Relaxed surfaces of RuSe2 (Pa-3)

Miller indices refer to the conventional cell with roughly a = 6.0 Å. A slab's termination, or an adsorbate's site, needn't be the most stable one. Unless it was free, the lattice is the bulk crystal's, which may come from another functional.

A (100) slab (8 Ru and 16 Se atoms), relaxed in r2SCAN:
24
Lattice="5.9706 0 0 0 5.9706 0 0 0 24.8053" pbc="T T F"
Se 2.249 0.746 7.242
Se 0.736 3.731 7.242
Ru 2.93 2.923 8.046
Ru 0.056 5.908 8.046
Se 5.25 2.244 8.601
Se 3.706 5.229 8.601
Se 2.262 2.282 10.198
Se 0.723 5.267 10.198
Ru 2.99 0.022 10.903
Ru 5.966 3.007 10.903
Se 5.254 0.74 11.636
Se 3.702 3.725 11.636
Se 2.268 0.74 13.17
Se 0.717 3.725 13.17
Ru 0.005 0.022 13.902
Ru 2.98 3.007 13.902
Se 5.247 2.282 14.607
Se 3.709 5.267 14.607
Se 2.265 2.244 16.204
Se 0.721 5.229 16.204
Ru 5.915 2.923 16.76
Ru 3.041 5.908 16.76
Se 5.235 0.746 17.564
Se 3.721 3.731 17.564

A (110) slab (12 Ru and 24 Se atoms), relaxed in r2SCAN:
36
Lattice="5.9706 0 0 0 8.4437 0 0 0 27.1749" pbc="T T F"
Se 3.35 0.067 7.331
Se 5.186 5.345 8.307
Se 0.615 7.346 8.274
Ru 3.009 6.475 8.435
Ru 3.131 2.036 8.509
Se 5.441 2.083 9.145
Se 2.215 4.247 9.366
Ru 5.937 4.231 10.394
Ru 0.053 8.437 10.423
Se 2.327 1.026 10.474
Se 3.751 7.432 10.457
Se 3.7 4.208 11.428
Se 0.728 6.329 11.507
Se 5.282 1.109 12.518
Ru 3.002 2.119 12.54
Se 0.718 3.128 12.51
Ru 3.002 6.314 12.524
Se 5.277 6.334 13.533
Se 2.292 8.442 13.642
Ru 0.017 4.213 14.635
Ru 0.017 0.019 14.651
Se 3.703 3.205 14.665
Se 2.296 5.224 14.657
Se 3.713 0.004 15.668
Se 0.715 2.125 15.747
Se 5.313 5.307 16.701
Se 0.766 7.345 16.718
Ru 2.951 2.102 16.781
Ru 3.038 6.339 16.752
Se 5.201 2.086 17.809
Se 2.455 4.25 18.03
Ru 0.145 4.297 18.666
Ru 0.023 8.302 18.74
Se 2.201 0.988 18.868
Se 3.6 7.43 18.901
Se 0.365 6.266 19.844

A (210) slab (16 Ru and 32 Se atoms), relaxed in r2SCAN:
48
Lattice="5.9706 0 0 0 13.3507 0 0 0 25.8528" pbc="T T F"
Se 3.732 7.012 7.314
Se 5.72 10.358 7.334
Ru 5.904 8.034 7.772
Se 2.321 8.959 7.849
Se 0.743 5.674 7.99
Ru 2.919 5.42 9.01
Ru 5.874 11.877 9.078
Se 3.577 11.726 9.737
Se 3.732 1.727 9.917
Se 5.22 4.993 9.87
Se 5.208 8.363 9.976
Ru 2.947 9.34 10.237
Ru 5.899 2.678 10.373
Se 0.739 0.337 10.623
Se 2.238 3.606 10.55
Se 2.254 6.999 10.63
Se 0.681 10.301 10.629
Ru 3.004 0.018 11.586
Ru 5.965 6.659 11.599
Se 5.253 3.028 12.621
Se 3.696 6.357 12.557
Se 3.696 9.728 12.585
Se 5.258 13.024 12.56
Ru 2.978 4.003 12.916
Ru 5.964 10.683 12.936
Se 2.267 11.657 13.232
Se 2.273 1.662 13.292
Se 0.71 4.957 13.268
Se 0.711 8.329 13.296
Ru 0.019 1.317 14.266
Ru 2.98 8.027 14.254
Se 3.725 0.998 15.23
Se 3.666 4.385 15.223
Se 5.24 7.687 15.223
Se 5.223 11.08 15.302
Ru 2.913 12.008 15.48
Ru 5.932 5.345 15.616
Se 2.223 6.323 15.877
Se 0.746 12.959 15.936
Se 2.235 9.693 15.983
Se 0.592 2.96 16.116
Ru 2.889 2.809 16.775
Ru 5.904 9.266 16.843
Se 3.728 9.012 17.863
Se 5.306 5.727 18.004
Ru 2.919 6.652 18.081
Se 2.735 4.328 18.519
Se 0.746 7.674 18.539

A (201) slab (16 Ru and 32 Se atoms), relaxed in r2SCAN:
48
Lattice="5.9706 0 0 0 13.3507 0 0 0 24.5178" pbc="T T F"
Se 0.739 8.896 7.242
Se 5.77 12.424 7.225
Ru 5.854 1.317 7.794
Ru 2.992 7.994 7.795
Se 0.802 3.58 7.941
Se 5.231 7.052 7.9
Se 3.564 1.639 8.397
Se 2.277 11.66 8.547
Ru 5.942 10.697 8.889
Ru 2.98 4.006 9
Se 2.246 6.353 9.329
Se 3.666 9.705 9.257
Se 5.275 4.334 9.854
Se 0.648 0.961 9.974
Ru 2.921 13.333 10.227
Ru 5.968 6.687 10.273
Se 0.678 9.038 10.64
Se 5.19 12.357 10.567
Se 3.704 6.997 11.245
Se 2.286 3.638 11.258
Ru 0.002 2.671 11.586
Ru 2.951 9.35 11.606
Se 3.702 1.697 11.889
Se 2.237 11.701 11.952
Se 0.716 6.313 12.629
Se 5.222 9.66 12.565
Ru 2.987 5.339 12.932
Ru 5.936 12.012 12.912
Se 0.718 1.013 13.273
Se 5.271 4.372 13.259
Se 3.664 12.324 13.878
Se 2.205 9.004 13.95
Ru 2.983 1.323 14.245
Ru 5.907 8.028 14.29
Se 3.633 7.049 14.544
Se 2.289 3.676 14.664
Se 5.231 1.657 15.189
Se 0.68 11.656 15.261
Ru 5.965 4.005 15.518
Ru 2.956 10.664 15.629
Se 5.262 9.702 15.97
Se 0.578 6.371 16.121
Se 2.246 0.959 16.617
Se 3.787 4.431 16.577
Ru 0.007 0.016 16.722
Ru 2.868 6.694 16.724
Se 2.784 8.937 17.293
Se 3.724 12.465 17.275
